Relaxed point defects in OsSbP (P21/c)

Each is one defect in a periodic cell, named by the atoms that it adds and removes. Nearby atoms may have rearranged, and its site needn't be the most stable one. Unless it was free, the lattice is the bulk crystal's, which may come from another functional.

Sb in place of one P atom (Os24P23Sb25, charge -2), loosely relaxed in r2SCAN:
72
Lattice="-9.7044 0 5.3704 0.3539 6.3168 -10.7872 0.3539 -6.3168 -10.7872" pbc="T T T"
Os -3.495 -0.064 -17.597
Sb -0.985 -0.801 -17.131
Sb -4.296 0.825 -15.263
P -0.944 2.255 -15.301
Os -8.217 -0.021 -14.774
Os -1.787 0.085 -14.791
Sb -2.67 -2.347 -14.486
P -6.038 -0.906 -14.326
P 0.333 -0.902 -14.306
P -2.632 0.899 -12.677
Sb 0.353 -3.964 -12.561
P -8.991 0.904 -12.621
Sb 0.37 2.345 -12.496
Sb -5.957 2.35 -12.532
Os -3.513 -3.245 -12.215
Os -6.872 -0.094 -12.181
Os -0.512 -0.094 -12.179
Os -3.447 3.081 -12.109
Sb -4.349 -0.805 -11.791
P -1.361 -2.272 -11.667
P -7.702 -2.263 -11.628
P -1.339 4.057 -11.597
P -4.385 -4.067 -10.063
P -4.313 2.26 -9.989
Sb -1.361 -5.496 -9.852
Sb -1.332 0.794 -9.851
Sb -7.658 0.804 -9.836
Os -2.339 -3.056 -9.696
Os -8.561 -3.083 -9.507
Os -2.21 3.228 -9.474
Os -5.136 0.094 -9.449
Os -8.493 3.237 -9.401
Sb -6.019 -2.342 -9.136
Sb -5.997 3.969 -9.06
P -3.049 -0.924 -8.983
Sb 0.055 -2.267 -8.898
P -3.026 5.417 -8.928
P -5.961 -5.388 -7.312
P -5.974 0.905 -7.3
Sb -2.856 -3.93 -7.226
Sb -2.996 2.348 -7.142
Os -6.757 -3.191 -6.829
Os -3.85 -0.094 -6.814
Os -6.794 3.081 -6.721
Os -0.471 3.067 -6.708
Os -0.362 -3.265 -6.481
Sb -7.682 -0.795 -6.372
P -4.638 -2.287 -6.268
Sb -1.323 -0.835 -6.318
Sb -7.693 5.522 -6.349
P -4.684 4.076 -6.227
P -7.663 2.231 -4.615
P -1.324 2.258 -4.594
Sb -7.795 -3.998 -4.546
Sb -4.659 0.802 -4.477
Os -5.442 -3.032 -4.089
Os -5.555 3.24 -4.116
Os -8.514 0.081 -4.026
Os -2.123 0.086 -4.009
Sb -2.972 -2.35 -3.651
Sb -9.386 3.901 -3.678
P -6.366 -0.893 -3.538
P -0.001 -0.912 -3.477
P -9.35 0.892 -1.896
P -3.001 0.906 -1.924
Sb -6.371 2.347 -1.781
Os -7.228 -0.088 -1.403
Os -0.877 -0.091 -1.383
Sb -4.692 -0.797 -0.986
P -7.996 -2.273 -0.794
Sb -8.026 0.791 0.937
Os -5.5 0.079 1.345

Sb in place of one P atom (Os24P23Sb25, charge -4), loosely relaxed in r2SCAN:
72
Lattice="-9.7044 0 5.3704 0.3539 6.3168 -10.7872 0.3539 -6.3168 -10.7872" pbc="T T T"
Os -3.612 -0.088 -17.801
Sb -1.124 -0.77 -17.046
Sb -4.158 0.798 -15.349
P -0.933 2.234 -15.252
Os -8.216 -0.021 -14.769
Os -1.677 0.103 -14.586
Sb -2.646 -2.311 -14.456
P -5.998 -0.868 -14.356
P 0.384 -0.9 -14.273
Sb 0.353 -3.963 -12.562
P -9.032 0.862 -12.59
P -2.632 0.893 -12.615
Sb -5.954 2.34 -12.552
Sb 0.382 2.339 -12.486
Os -3.517 -3.243 -12.204
Os -6.877 -0.092 -12.186
Os -0.467 -0.099 -12.099
Os -3.458 3.077 -12.094
Sb -4.357 -0.804 -11.786
P -7.722 -2.254 -11.636
P -1.346 -2.267 -11.642
P -1.336 4.05 -11.603
P -4.387 -4.072 -10.077
P -4.315 2.264 -9.981
Sb -1.357 -5.502 -9.858
Sb -7.645 0.803 -9.832
Sb -1.325 0.797 -9.827
Os -2.331 -3.066 -9.691
Os -8.55 -3.079 -9.509
Os -2.202 3.231 -9.492
Os -5.132 0.091 -9.436
Os -8.488 3.239 -9.403
Sb -6.016 -2.347 -9.135
Sb -6.009 3.973 -9.074
P -3.044 -0.93 -8.98
P -3.031 5.421 -8.991
Sb 0.064 -2.273 -8.883
P -6.014 -5.392 -7.345
P -5.973 0.904 -7.291
Sb -2.879 -3.964 -7.243
Sb -3.001 2.356 -7.153
Os -6.767 -3.193 -6.828
Os -3.845 -0.093 -6.815
Os -6.805 3.078 -6.722
Os -0.498 3.08 -6.687
Os -0.387 -3.282 -6.466
Sb -7.672 -0.798 -6.357
Sb -7.708 5.52 -6.352
P -4.637 -2.294 -6.279
Sb -1.33 -0.84 -6.314
P -4.697 4.099 -6.283
P -7.655 2.242 -4.603
P -1.327 2.271 -4.581
Sb -7.771 -4.009 -4.539
Sb -4.652 0.811 -4.483
Os -5.414 -3.042 -4.111
Os -5.526 3.259 -4.134
Os -8.503 0.085 -4.008
Os -2.128 0.09 -4.009
Sb -9.392 3.911 -3.656
Sb -2.963 -2.353 -3.639
P -6.354 -0.903 -3.549
P -0.002 -0.91 -3.489
P -9.362 0.905 -1.887
P -3.007 0.909 -1.926
Sb -6.372 2.355 -1.801
Os -7.235 -0.088 -1.425
Os -0.882 -0.091 -1.397
Sb -4.7 -0.8 -1.008
P -8.01 -2.283 -0.812
Sb -8.037 0.796 0.918
Os -5.543 0.081 1.269

P in place of one Os atom (Os23P25Sb24, charge +1), loosely relaxed in r2SCAN:
72
Lattice="-9.7044 0 5.3704 0.3539 6.3168 -10.7872 0.3539 -6.3168 -10.7872" pbc="T T T"
P 0.547 0.947 -17.854
Os -3.531 -0.083 -17.566
Sb -1.046 -0.852 -17.112
P -0.959 2.278 -15.324
Sb -4.248 0.854 -15.247
Os -1.764 0.087 -14.774
P -7.819 0.174 -14.648
Sb -2.625 -2.364 -14.427
P 0.356 -0.884 -14.315
P -5.684 -0.945 -14.206
P -2.631 0.898 -12.668
Sb 0.343 -3.978 -12.546
Os -7.028 -0.037 -12.46
Sb 0.368 2.347 -12.523
Sb -6.01 2.386 -12.55
Os -0.52 -0.085 -12.162
Os -3.465 -3.253 -12.098
Os -3.479 3.067 -12.111
Sb -4.367 -0.792 -11.778
P -7.735 -2.26 -11.692
P -1.342 -2.261 -11.605
P -1.356 4.066 -11.625
P -4.292 -4.067 -9.971
P -4.305 2.256 -9.973
Sb -7.638 0.812 -9.923
Sb -1.197 -5.543 -9.823
Sb -1.313 0.789 -9.833
Os -8.526 -3.064 -9.511
Os -2.16 -3.087 -9.466
Os -2.197 3.23 -9.467
Os -8.533 3.252 -9.49
Os -5.101 0.101 -9.382
Sb -6.004 -2.338 -9.067
Sb -6.001 3.963 -9.043
P -3.016 -0.919 -8.91
P -3 5.415 -8.893
P -6.006 -5.436 -7.264
P -5.988 0.915 -7.3
Sb -3.008 -3.958 -7.144
Sb -3.007 2.354 -7.139
Os -3.881 -0.079 -6.782
Os -6.829 -3.244 -6.71
Os -0.502 -3.213 -6.67
Os -6.812 3.096 -6.675
Os -0.47 3.072 -6.724
Sb -7.689 -0.79 -6.384
Sb -1.349 -0.772 -6.359
Sb -7.795 5.527 -6.345
P -4.687 -2.24 -6.23
P -4.692 4.06 -6.218
P -7.592 -3.891 -4.579
P -7.646 2.231 -4.57
P -1.302 2.254 -4.595
Sb -4.645 0.791 -4.442
Os -5.502 -3.041 -4.092
Os -5.502 3.22 -4.084
Os -8.459 0.074 -4.028
Os -2.129 0.099 -4.048
Sb -9.359 3.905 -3.7
Sb -9.381 -2.336 -3.645
Sb -2.986 -2.327 -3.638
P -6.349 -0.881 -3.509
P -0.013 -0.894 -3.517
P -9.337 0.9 -1.915
P -3.016 0.898 -1.889
Sb -6.344 2.352 -1.749
Os -0.943 -0.1 -1.479
Os -7.237 -0.077 -1.383
Sb -4.698 -0.803 -0.964
P -8.069 -2.236 -0.819
Sb -8.006 0.807 0.954
Os -5.459 0.08 1.375

P in place of one Os atom (Os23P25Sb24, charge +3), loosely relaxed in r2SCAN:
72
Lattice="-9.7044 0 5.3704 0.3539 6.3168 -10.7872 0.3539 -6.3168 -10.7872" pbc="T T T"
P 0.561 0.946 -17.859
Os -3.526 -0.085 -17.576
Sb -1.033 -0.836 -17.115
Sb -4.255 0.83 -15.252
P -0.965 2.273 -15.338
Os -1.766 0.085 -14.779
P -7.82 0.015 -14.501
Sb -2.622 -2.367 -14.445
P 0.345 -0.897 -14.314
P -5.708 -0.964 -14.234
P -2.633 0.905 -12.684
Sb 0.32 -3.975 -12.553
Sb -6.012 2.372 -12.54
Sb 0.349 2.352 -12.534
Os -6.979 -0.063 -12.352
Os -0.523 -0.081 -12.161
Os -3.455 -3.251 -12.116
Os -3.475 3.072 -12.119
Sb -4.341 -0.798 -11.79
P -7.709 -2.263 -11.655
P -1.347 -2.253 -11.61
P -1.365 4.078 -11.641
P -4.295 -4.067 -9.989
P -4.304 2.25 -9.988
Sb -7.668 0.812 -9.888
Sb -1.25 -5.528 -9.825
Sb -1.333 0.788 -9.846
Os -8.534 -3.076 -9.502
Os -2.177 -3.081 -9.469
Os -8.54 3.252 -9.486
Os -2.187 3.26 -9.479
Os -5.121 0.091 -9.427
Sb -6.011 -2.345 -9.084
Sb -5.998 3.964 -9.068
Sb 0.294 -2.321 -9.021
P -3.034 -0.918 -8.911
P -3.008 5.429 -8.903
P -5.978 -5.436 -7.292
P -5.984 0.9 -7.321
Sb -3.006 -3.964 -7.146
Sb -3.004 2.353 -7.149
Os -3.889 -0.085 -6.801
Os -6.825 -3.265 -6.72
Os -0.492 -3.204 -6.683
Os -6.812 3.09 -6.7
Os -0.459 3.088 -6.723
Sb -7.7 -0.796 -6.403
Sb -1.352 -0.774 -6.362
Sb -7.798 5.491 -6.409
P -4.694 -2.252 -6.231
P -4.689 4.055 -6.227
P -7.625 -3.863 -4.637
P -7.574 2.198 -4.625
P -1.301 2.242 -4.601
Sb -4.642 0.769 -4.446
Os -5.538 -3.081 -4.094
Os -5.497 3.191 -4.101
Os -8.464 0.103 -4.038
Os -2.126 0.089 -4.043
Sb -3.001 -2.334 -3.656
Sb -9.368 3.775 -3.72
P -6.358 -0.897 -3.51
P -0.017 -0.895 -3.523
P -9.339 0.903 -1.905
P -3.01 0.901 -1.891
Sb -6.334 2.345 -1.751
Os -7.242 -0.083 -1.396
Os -0.933 -0.093 -1.448
Sb -4.7 -0.8 -0.979
P -8.066 -2.241 -0.827
Sb -8.015 0.802 0.94
Os -5.468 0.084 1.367

P in place of one Os atom (Os23P25Sb24, charge -1), loosely relaxed in r2SCAN:
72
Lattice="-9.7044 0 5.3704 0.3539 6.3168 -10.7872 0.3539 -6.3168 -10.7872" pbc="T T T"
P 0.516 0.905 -17.769
Os -3.589 -0.102 -17.713
Sb -1.127 -0.839 -17.061
Sb -4.172 0.828 -15.305
P -0.941 2.267 -15.278
P -7.83 0.33 -14.708
Os -1.696 0.099 -14.64
Sb -2.616 -2.337 -14.404
P 0.406 -0.872 -14.306
P -5.672 -0.92 -14.241
Sb 0.341 -3.98 -12.558
P -2.651 0.873 -12.615
Sb -6.013 2.368 -12.568
Os -7.059 -0.038 -12.539
Sb 0.37 2.341 -12.524
Os -3.486 -3.244 -12.092
Os -0.495 -0.088 -12.122
Os -3.504 3.052 -12.093
P -7.753 -2.256 -11.724
Sb -4.433 -0.779 -11.732
P -1.339 -2.258 -11.599
P -1.362 4.05 -11.634
P -4.293 -4.069 -9.986
Sb -7.566 0.801 -9.945
P -4.31 2.248 -9.94
Sb -1.166 -5.567 -9.827
Sb -1.296 0.788 -9.815
Os -8.512 -3.053 -9.518
Os -2.139 -3.096 -9.478
Os -2.199 3.218 -9.478
Os -8.506 3.253 -9.493
Os -5.064 0.098 -9.29
Sb -5.991 -2.336 -9.058
Sb -6.009 3.972 -9.044
P -2.987 -0.922 -8.899
P -3.013 5.394 -8.939
P -6.04 -5.441 -7.281
P -5.987 0.908 -7.272
Sb -3.014 -3.983 -7.17
Sb -3.01 2.346 -7.144
Os -6.834 -3.239 -6.713
Os -3.859 -0.09 -6.747
Os -6.834 3.09 -6.672
Os -0.498 3.071 -6.719
Os -0.513 -3.242 -6.645
Sb -7.682 -0.795 -6.376
Sb -1.347 -0.786 -6.348
P -4.708 4.064 -6.267
Sb -7.817 5.525 -6.319
P -4.669 -2.251 -6.229
P -7.56 -3.868 -4.587
P -7.671 2.238 -4.564
P -1.302 2.26 -4.59
Sb -4.645 0.806 -4.44
Os -5.474 -3.048 -4.112
Os -5.491 3.253 -4.106
Os -8.45 0.059 -4.017
Os -2.136 0.1 -4.046
Sb -9.381 3.937 -3.701
Sb -9.376 -2.345 -3.622
Sb -2.98 -2.334 -3.617
P -6.332 -0.884 -3.513
P -0.006 -0.891 -3.528
P -9.35 0.902 -1.909
P -3.026 0.906 -1.893
Sb -6.354 2.358 -1.776
Os -0.952 -0.1 -1.495
Os -7.244 -0.078 -1.399
Sb -4.706 -0.808 -0.98
P -8.067 -2.245 -0.832
Sb -8.006 0.812 0.94
Os -5.486 0.086 1.319

P in place of one Os atom (Os23P25Sb24, charge -3), loosely relaxed in r2SCAN:
72
Lattice="-9.7044 0 5.3704 0.3539 6.3168 -10.7872 0.3539 -6.3168 -10.7872" pbc="T T T"
Os -3.562 -0.089 -17.725
P 0.548 0.931 -17.69
Sb -1.117 -0.829 -17.056
Sb -4.166 0.844 -15.328
P -0.939 2.276 -15.209
P -7.849 0.38 -14.707
Os -1.709 0.103 -14.633
Sb -2.621 -2.337 -14.419
P -5.67 -0.912 -14.264
P 0.401 -0.863 -14.32
Sb 0.351 -3.98 -12.573
P -2.659 0.863 -12.606
Sb -6.003 2.369 -12.564
Os -7.049 -0.032 -12.549
Sb 0.375 2.334 -12.502
Os -3.533 -3.255 -12.164
Os -0.486 -0.098 -12.138
Os -3.5 3.048 -12.077
P -7.752 -2.253 -11.739
P -1.338 -2.269 -11.656
Sb -4.46 -0.791 -11.741
P -1.356 4.054 -11.629
P -4.346 -4.06 -10.015
Sb -1.187 -5.538 -9.865
Sb -7.545 0.807 -9.926
P -4.311 2.247 -9.935
Sb -1.305 0.775 -9.829
Os -2.262 -3.081 -9.682
Os -8.52 -3.046 -9.542
Os -2.191 3.22 -9.482
Os -8.456 3.258 -9.415
Os -5.07 0.096 -9.277
Sb -6.008 -2.335 -9.06
P -3.004 -0.951 -8.954
Sb -5.989 3.977 -9.024
Sb 0.185 -2.38 -8.914
P -3.004 5.4 -8.948
P -6.02 -5.435 -7.269
P -5.98 0.897 -7.253
Sb -2.871 -3.95 -7.242
Sb -3.004 2.336 -7.151
Os -3.834 -0.111 -6.755
Os -6.832 -3.241 -6.699
Os -6.828 3.083 -6.654
Os -0.499 3.07 -6.725
Os -0.395 -3.257 -6.436
Sb -7.689 -0.805 -6.354
P -4.629 -2.291 -6.251
Sb -1.325 -0.819 -6.327
P -4.694 4.074 -6.271
Sb -7.814 5.533 -6.288
P -7.609 -3.816 -4.561
P -7.682 2.216 -4.563
P -1.311 2.259 -4.601
Sb -4.649 0.8 -4.461
Os -5.483 -3.048 -4.115
Os -5.496 3.259 -4.125
Os -8.483 0.039 -4
Os -2.143 0.097 -4.044
Sb -9.376 3.938 -3.705
Sb -2.991 -2.331 -3.606
P -6.35 -0.891 -3.524
P 0.007 -0.891 -3.508
P -9.356 0.89 -1.9
P -3.036 0.909 -1.916
Sb -6.371 2.355 -1.795
Os -0.952 -0.094 -1.503
Os -7.233 -0.08 -1.402
Sb -4.704 -0.806 -0.976
P -8.018 -2.247 -0.793
Sb -8.007 0.814 0.935
Os -5.495 0.087 1.323

P in place of one Os atom (Os23P25Sb24, charge -5), loosely relaxed in r2SCAN:
72
Lattice="-9.7044 0 5.3704 0.3539 6.3168 -10.7872 0.3539 -6.3168 -10.7872" pbc="T T T"
P 0.577 0.988 -17.805
Os -3.495 -0.077 -17.651
Sb -1.05 -0.834 -17.117
Sb -4.241 0.831 -15.292
P -0.929 2.273 -15.229
Os -1.754 0.089 -14.735
P -5.877 -0.948 -14.525
P -8.118 0.578 -14.528
Sb -2.648 -2.349 -14.439
P 0.387 -0.88 -14.387
Os -7.005 -0.077 -12.587
P -2.683 0.834 -12.624
Sb -5.977 2.332 -12.531
Sb 0.387 2.322 -12.523
Os -3.542 -3.251 -12.173
Os -0.495 -0.114 -12.197
Os -3.488 3.039 -12.057
P -7.724 -2.259 -11.793
P -1.332 -2.298 -11.698
Sb -4.535 -0.798 -11.694
P -1.329 4.057 -11.627
P -4.378 -4.024 -9.985
Sb -7.508 0.781 -9.959
Sb -1.273 -5.484 -9.929
Sb -1.298 0.786 -9.865
P -4.309 2.218 -9.921
Os -2.278 -3.062 -9.696
Os -8.591 -3.038 -9.702
Os -2.189 3.229 -9.499
Os -8.437 3.25 -9.419
Os -5.062 0.068 -9.221
Sb -6.102 -2.355 -8.985
P -2.998 -0.938 -8.959
Sb -5.976 3.973 -9.009
Sb 0.131 -2.313 -8.882
P -3 5.405 -8.937
Sb -9.247 -3.962 -7.252
P -5.989 -5.433 -7.205
Sb -2.841 -3.927 -7.231
P -5.98 0.863 -7.22
Sb -2.987 2.322 -7.163
Os -0.497 3.075 -6.784
Os -3.806 -0.122 -6.737
Os -6.809 3.046 -6.674
Os -6.755 -3.259 -6.53
Os -0.371 -3.223 -6.427
Sb -7.692 -0.84 -6.328
Sb -1.306 -0.804 -6.31
P -4.667 4.049 -6.263
P -4.597 -2.307 -6.205
Sb -7.717 5.501 -6.165
P -7.664 2.203 -4.583
P -1.34 2.264 -4.63
P -7.683 -3.735 -4.454
Sb -4.643 0.776 -4.456
Os -5.488 3.214 -4.155
Os -5.485 -3.056 -4.049
Os -8.493 0.057 -3.987
Os -2.141 0.081 -4.025
Sb -9.355 3.96 -3.747
Sb -2.985 -2.348 -3.592
P -6.353 -0.896 -3.506
P 0.042 -0.896 -3.49
P -9.343 0.9 -1.905
P -3.003 0.911 -1.906
Sb -6.36 2.347 -1.812
Os -0.894 -0.084 -1.5
Os -7.21 -0.084 -1.402
Sb -4.691 -0.804 -0.948
P -7.986 -2.254 -0.786
Sb -8.005 0.835 0.929
Os -5.486 0.093 1.374

P in place of one Os atom (Os23P25Sb24, charge +2, atomic moments summing to 0.7 μB), loosely relaxed in r2SCAN:
72
Lattice="-9.7044 0 5.3704 0.3539 6.3168 -10.7872 0.3539 -6.3168 -10.7872" pbc="T T T"
P 0.558 0.941 -17.856
Os -3.529 -0.086 -17.571
Sb -1.038 -0.844 -17.113
Sb -4.256 0.842 -15.252
P -0.966 2.275 -15.335
Os -1.77 0.086 -14.78
P -7.816 0.014 -14.562
Sb -2.624 -2.368 -14.44
P 0.345 -0.894 -14.315
P -5.702 -0.959 -14.227
P -2.632 0.903 -12.68
Sb -6.014 2.376 -12.551
Sb 0.337 -3.978 -12.547
Sb 0.357 2.349 -12.53
Os -6.996 -0.059 -12.385
Os -0.522 -0.084 -12.165
Os -3.457 -3.254 -12.111
Os -3.478 3.069 -12.118
Sb -4.346 -0.799 -11.79
P -7.72 -2.266 -11.67
P -1.342 -2.26 -11.609
P -1.362 4.07 -11.636
P -4.294 -4.069 -9.982
P -4.309 2.253 -9.988
Sb -7.665 0.811 -9.901
Sb -1.229 -5.541 -9.82
Sb -1.326 0.785 -9.842
Os -8.534 -3.071 -9.507
Os -2.17 -3.086 -9.469
Os -8.541 3.25 -9.489
Os -2.193 3.242 -9.476
Os -5.12 0.092 -9.421
Sb -6.008 -2.346 -9.083
Sb -6.002 3.962 -9.061
P -3.032 -0.921 -8.917
P -3.007 5.42 -8.902
P -5.992 -5.434 -7.28
P -5.988 0.906 -7.317
Sb -3.006 -3.964 -7.147
Sb -3.007 2.349 -7.147
Os -3.89 -0.085 -6.8
Os -6.824 -3.249 -6.725
Os -0.495 -3.211 -6.681
Os -6.812 3.093 -6.692
Os -0.465 3.078 -6.725
Sb -7.694 -0.795 -6.396
Sb -1.353 -0.775 -6.366
Sb -7.796 5.502 -6.396
P -4.691 -2.25 -6.235
P -4.69 4.055 -6.226
P -7.61 -3.888 -4.62
P -7.607 2.213 -4.603
P -1.302 2.246 -4.599
Sb -4.646 0.776 -4.449
Os -5.525 -3.06 -4.095
Os -5.498 3.2 -4.096
Os -8.463 0.087 -4.038
Os -2.128 0.092 -4.049
Sb -9.391 -2.333 -3.655
Sb -2.997 -2.333 -3.652
Sb -9.365 3.827 -3.709
P -6.356 -0.891 -3.514
P -0.019 -0.897 -3.525
P -9.34 0.899 -1.914
P -3.011 0.898 -1.891
Sb -6.337 2.345 -1.752
Os -0.936 -0.098 -1.46
Os -7.241 -0.082 -1.393
Sb -4.7 -0.802 -0.975
P -8.069 -2.24 -0.826
Sb -8.015 0.803 0.942
Os -5.469 0.081 1.37

P in place of one Os atom (Os23P25Sb24, charge -4, atomic moments summing to 0.7 μB), relaxed in r2SCAN:
72
Lattice="-9.7044 0 5.3704 0.3539 6.3168 -10.7872 0.3539 -6.3168 -10.7872" pbc="T T T"
P 0.577 0.975 -17.782
Os -3.499 -0.076 -17.644
Sb -1.053 -0.839 -17.116
Sb -4.233 0.838 -15.288
P -0.931 2.273 -15.237
Os -1.754 0.088 -14.737
P -5.838 -0.938 -14.472
P -8.11 0.48 -14.511
Sb -2.646 -2.351 -14.443
P 0.38 -0.884 -14.389
Os -6.995 -0.07 -12.561
P -2.673 0.844 -12.629
Sb -5.977 2.344 -12.525
Sb 0.384 2.324 -12.524
Os -3.533 -3.244 -12.168
Os -0.492 -0.113 -12.196
Os -3.48 3.047 -12.06
P -7.722 -2.257 -11.786
P -1.326 -2.295 -11.697
Sb -4.509 -0.796 -11.702
P -1.328 4.066 -11.63
P -4.382 -4.017 -9.986
Sb -1.276 -5.486 -9.931
Sb -7.527 0.791 -9.945
Sb -1.303 0.782 -9.866
P -4.308 2.226 -9.927
Os -2.277 -3.061 -9.686
Os -8.6 -3.036 -9.711
Os -2.186 3.236 -9.494
Os -8.445 3.255 -9.423
Os -5.07 0.077 -9.234
Sb -6.116 -2.348 -8.987
P -3.006 -0.938 -8.954
Sb -5.977 3.976 -9.017
Sb 0.151 -2.334 -8.905
P -2.998 5.413 -8.935
Sb -9.242 -3.957 -7.257
P -5.983 -5.428 -7.215
Sb -2.855 -3.931 -7.228
P -5.981 0.869 -7.226
Sb -2.99 2.324 -7.159
Os -0.499 3.077 -6.79
Os -3.815 -0.118 -6.74
Os -6.812 3.054 -6.671
Os -6.749 -3.268 -6.525
Os -0.378 -3.23 -6.445
Sb -7.69 -0.842 -6.332
Sb -1.311 -0.805 -6.316
P -4.674 4.054 -6.263
P -4.602 -2.306 -6.203
Sb -7.732 5.523 -6.187
P -7.664 2.202 -4.585
P -1.34 2.26 -4.631
P -7.668 -3.772 -4.472
Sb -4.644 0.777 -4.453
Os -5.498 3.22 -4.151
Os -5.481 -3.061 -4.039
Os -8.491 0.052 -3.989
Os -2.142 0.085 -4.027
Sb -9.36 3.937 -3.743
Sb -2.982 -2.343 -3.598
P -6.35 -0.9 -3.501
P 0.034 -0.888 -3.498
P -9.344 0.897 -1.907
P -3.005 0.918 -1.908
Sb -6.357 2.349 -1.804
Os -0.901 -0.084 -1.502
Os -7.209 -0.081 -1.402
Sb -4.687 -0.8 -0.951
P -7.991 -2.247 -0.784
Sb -8.008 0.836 0.927
Os -5.484 0.098 1.37
